Relaxed structures from a DFT study of one Sn atom on free-standing pristine monolayer InSe

They can include metastable forms and reference structures, such as a clean host or a free molecule. Learned potentials proposed many of the starting structures, and made any amorphous part.

A slab (In32Se32Sn), relaxed in r2SCAN+rVV10:
65
Lattice="16.0297 0 0 -8.0149 13.8821 0 0 0 19" pbc="T T F"
Se -1.98 8.334 6.656
Se -3.845 11.502 6.712
Se 3.988 11.519 6.823
Se 6.006 1.163 6.925
Se 10.049 1.156 6.853
Se 3.949 4.573 6.934
Se 7.985 4.601 6.908
Se 12.011 4.661 6.933
Se 5.994 8.041 6.899
Se 2.011 8.068 6.904
Se 10.046 8.081 6.88
Se 8.053 11.485 6.929
Se 0.08 11.623 6.895
Se -0.095 4.691 6.984
Se 1.999 1.063 7.074
Se 14.139 1.142 7.236
In -2.068 6.148 8.044
In -3.962 9.272 8.118
In 0.017 9.291 8.123
In -5.793 12.474 8.119
In -1.968 12.71 8.149
In 8.043 2.285 8.177
In 5.966 5.734 8.184
In 1.947 5.758 8.201
In 9.984 5.782 8.17
In 4.001 9.232 8.166
In 8.018 9.166 8.165
In 5.965 12.505 8.236
In 2.077 12.751 8.185
In 4.013 2.29 8.255
In 11.915 2.358 8.282
Sn 0.193 0.753 8.983
In -1.29 3.391 9.022
In -2.042 5.837 10.872
In -3.953 9.247 10.927
In -0.006 9.24 10.92
In 8.025 9.197 10.945
In -5.93 12.61 10.935
In -1.991 12.696 10.944
In 4.054 2.296 11.032
In 8.061 2.277 10.973
In 2.032 5.796 10.984
In 6.001 5.751 10.973
In 10.003 5.774 10.95
In 4.022 9.265 10.959
In 6.018 12.637 11.015
In 2.06 12.734 10.985
In 11.992 2.319 11.051
In 0.084 2.365 11.402
Se 6.064 1.115 12.248
Se 8.016 4.603 12.237
Se 12.033 4.675 12.228
Se 2.009 8.121 12.218
Se 6.013 8.072 12.234
Se 10.06 8.094 12.202
Se 8.072 11.51 12.221
Se 0.032 11.554 12.188
Se 2.144 1.014 12.343
Se 9.998 1.119 12.334
Se 13.981 1.083 12.304
Se 4.006 4.615 12.291
Se -0.016 4.8 12.344
Se -1.984 8.128 12.251
Se -3.929 11.508 12.276
Se 3.997 11.527 12.315

A slab (In32Se32Sn), relaxed in r2SCAN+rVV10:
65
Lattice="16.0297 0 0 -8.0149 13.8821 0 0 0 19" pbc="T T F"
Se 13.712 0.956 6.358
Se 3.882 11.651 6.542
Se 9.839 1.119 6.753
Se 7.952 4.554 6.771
Se 11.983 4.615 6.849
Se 9.995 8.026 6.82
Se -0.092 11.459 6.85
Se 7.966 11.489 6.791
Se 1.936 1.071 6.868
Se 5.892 1.102 6.878
Se -1.974 7.94 6.945
Se 5.932 8.012 6.917
Se -4.036 11.463 6.853
Se -0.14 4.281 6.97
Se 2.013 8.012 7.037
Se 3.748 4.568 7.304
In 11.942 2.199 7.912
In 5.873 12.69 7.903
Sn -0.391 1.831 8.032
In 3.989 9.511 8.017
In 1.928 12.685 8.016
In 7.911 2.28 8.12
In 9.935 5.713 8.098
In -4.021 9.139 8.122
In 7.983 9.183 8.087
In -6.059 12.612 8.101
In -2.055 12.654 8.135
In -2.038 5.634 8.242
In 6.06 5.681 8.22
In -0.002 9.176 8.207
In 3.929 2.118 8.312
In 1.457 4.352 9.061
In 3.229 6.753 9.107
In 12.065 2.281 10.714
In 5.993 12.773 10.716
In 2.004 12.695 10.813
In 8.001 2.305 10.912
In 9.947 5.737 10.89
In -4.031 9.193 10.907
In 8.003 9.214 10.866
In 4.027 9.301 10.851
In -6.031 12.678 10.891
In -2.023 12.696 10.922
In 0.263 2.478 11.015
In 5.976 5.755 11.001
In -0.036 9.255 10.987
In 4.005 2.191 11.1
In -1.987 5.721 11.051
In 1.89 5.837 11.542
Se 10.079 1.14 12.045
Se 14.124 1.215 11.965
Se 11.952 4.527 12.109
Se 7.927 11.561 12.065
Se 4.041 11.658 12.111
Se -2.044 8.075 12.242
Se 5.991 8.117 12.174
Se 9.983 8.051 12.172
Se -4.035 11.512 12.171
Se 0.012 11.6 12.18
Se 2.014 1.008 12.344
Se 6.084 1.085 12.27
Se 8.015 4.576 12.254
Se 4.044 4.53 12.367
Se 2.016 8.312 12.381
Se -0.162 4.629 12.642

A slab (In32Se32Sn), relaxed in r2SCAN+rVV10:
65
Lattice="16.0297 0 0 -8.0149 13.8821 0 0 0 19" pbc="T T F"
Sn 1.243 2.914 5.89
Se 3.307 4.377 6.714
Se 10.064 1.092 7.598
Se 14.021 1.088 7.621
Se 6.03 1.243 7.58
Se 8.077 4.612 7.606
Se 11.952 4.574 7.613
Se -2.075 8.082 7.556
Se 1.957 8.094 7.57
Se 7.913 11.448 7.612
Se 3.983 11.471 7.618
Se -4.063 11.592 7.56
Se -0.074 11.579 7.586
Se 5.929 7.847 7.677
Se 9.966 8.063 7.655
Se -0.161 4.512 7.765
Se 2.042 1.258 7.947
In 2.079 5.701 8.679
In 4.469 3.035 8.813
In -0.065 9.248 8.835
In -2.077 12.81 8.846
In 8.086 2.299 8.864
In 12.021 2.263 8.909
In -2.212 5.833 8.912
In 3.998 9.15 8.902
In 7.895 9.112 8.921
In -4.058 9.281 8.857
In -6.116 12.616 8.855
In 5.952 12.649 8.912
In 1.973 12.658 8.866
In 5.988 5.5 9.014
In 9.982 5.755 8.954
In -0.151 2.18 9.125
In 4.014 2.376 11.525
In 2.164 5.715 11.514
In -0.025 9.239 11.613
In -4.027 9.257 11.645
In -6.036 12.721 11.647
In 1.987 12.694 11.649
In -2.028 12.754 11.629
In 8.027 2.331 11.665
In 12.027 2.273 11.705
In 10.021 5.741 11.741
In -1.99 5.778 11.688
In 4.041 9.211 11.69
In 7.963 9.228 11.714
In 5.982 12.701 11.709
In 6.184 5.862 11.777
In -0.049 2.255 11.869
Se 1.977 8.017 12.816
Se 2.066 1.145 12.915
Se 10.009 1.113 12.934
Se 5.991 1.181 12.88
Se 0.091 4.676 12.854
Se 4.072 4.651 12.932
Se -2.019 8.101 12.92
Se 10.02 8.096 12.942
Se -0.038 11.546 12.893
Se 3.968 11.532 12.948
Se -4.022 11.573 12.905
Se 12.073 4.593 12.969
Se 8.013 11.569 12.951
Se 13.963 1.093 13.071
Se 8.11 4.553 13.095
Se 6.002 8.167 13.11

A slab (In32Se32Sn), relaxed in r2SCAN+rVV10:
65
Lattice="16.0297 0 0 -8.0149 13.8821 0 0 0 19" pbc="T T F"
Sn -7.282 13.381 5.889
Se 14.692 0.955 6.714
Se 6.049 1.152 7.614
Se 9.923 1.192 7.607
Se 0.014 4.671 7.572
Se 4.045 4.662 7.557
Se 10.088 8.027 7.617
Se -2.012 8.051 7.62
Se 2.045 8.159 7.589
Se 6.034 8.171 7.564
Se -4.034 11.548 7.623
Se -0.08 11.554 7.601
Se 3.957 11.706 7.582
Se 12.071 4.428 7.678
Se 8.034 4.642 7.656
Se 2.13 1.091 7.773
Se 7.949 11.721 7.94
In -0.113 2.279 8.681
In 2.035 5.828 8.836
In 4.048 9.389 8.849
In 5.514 13.501 8.814
In 4.183 2.414 8.912
In -2.026 5.73 8.903
In 10.103 5.692 8.924
In 6.029 5.86 8.86
In -3.98 9.229 8.916
In -0.002 9.238 8.869
In 8.087 9.201 8.855
In -2.036 12.725 8.912
In 1.899 12.761 8.866
In 12.009 2.083 9.016
In 8.018 2.335 8.954
In -5.892 12.638 9.128
In -0.194 2.293 11.517
In 5.976 12.832 11.523
In 1.996 5.816 11.614
In 5.998 5.836 11.648
In 4 9.332 11.632
In 8.008 9.301 11.647
In 7.979 2.319 11.742
In 3.962 2.357 11.688
In -2.069 5.79 11.691
In 10.038 5.806 11.718
In -4.01 9.278 11.713
In -0.015 9.272 11.651
In -2.041 12.733 11.708
In 1.96 12.791 11.667
In 11.818 2.439 11.78
In -5.996 12.712 11.872
Se -0.006 4.595 12.818
Se 13.929 1.226 12.932
Se 1.881 1.253 12.852
Se 3.99 4.678 12.923
Se 7.981 4.674 12.945
Se 2.009 8.124 12.895
Se 5.995 8.152 12.907
Se -0.022 11.574 12.937
Se 3.996 11.642 12.882
Se 7.919 11.605 12.92
Se 5.927 1.172 12.971
Se -1.996 8.11 12.951
Se 9.987 8.148 12.953
Se 9.891 1.132 13.095
Se 12.001 4.745 13.111
Se -3.976 11.553 13.075
